Relaxed structures from a DFT study of the gas-phase reaction CH3CH2OH + SiCl(OSiH3)3 → HCl + Si(OSiH3)3(OCH2CH3); second reactant: a molecular model of a chloride, surface modeled: silica

They can include metastable forms and fragments. Learned potentials proposed many of the starting structures.

The reactants' complex (2 C, 1 Cl, 15 H, 4 O and 4 Si atoms, singlet), relaxed in ωB97X-D3(BJ):
26
pbc="F F F"
C -1.969 0.521 3.185
H -2.21 1.509 2.764
H -1.1 0.635 3.855
H -2.822 0.186 3.797
C -1.681 -0.481 2.08
H -1.47 -1.482 2.501
H -2.549 -0.585 1.411
O -0.601 -0.072 1.241
H 0.185 0.083 1.78
Si 0.128 -2.4 -0.408
H -1.346 -2.307 -0.29
H 0.761 -2.492 0.93
H 0.463 -3.629 -1.171
O 0.741 -1.15 -1.28
Si 1.153 0.405 -1.291
Cl 2.305 0.799 0.37
O 2.073 0.676 -2.589
Si 3.174 -0.219 -3.425
H 2.477 -1.107 -4.387
H 4.059 0.717 -4.157
H 3.977 -1.043 -2.485
O -0.095 1.408 -1.331
Si -1.167 2.286 -0.449
H -2.401 1.511 -0.18
H -0.558 2.769 0.813
H -1.527 3.46 -1.284
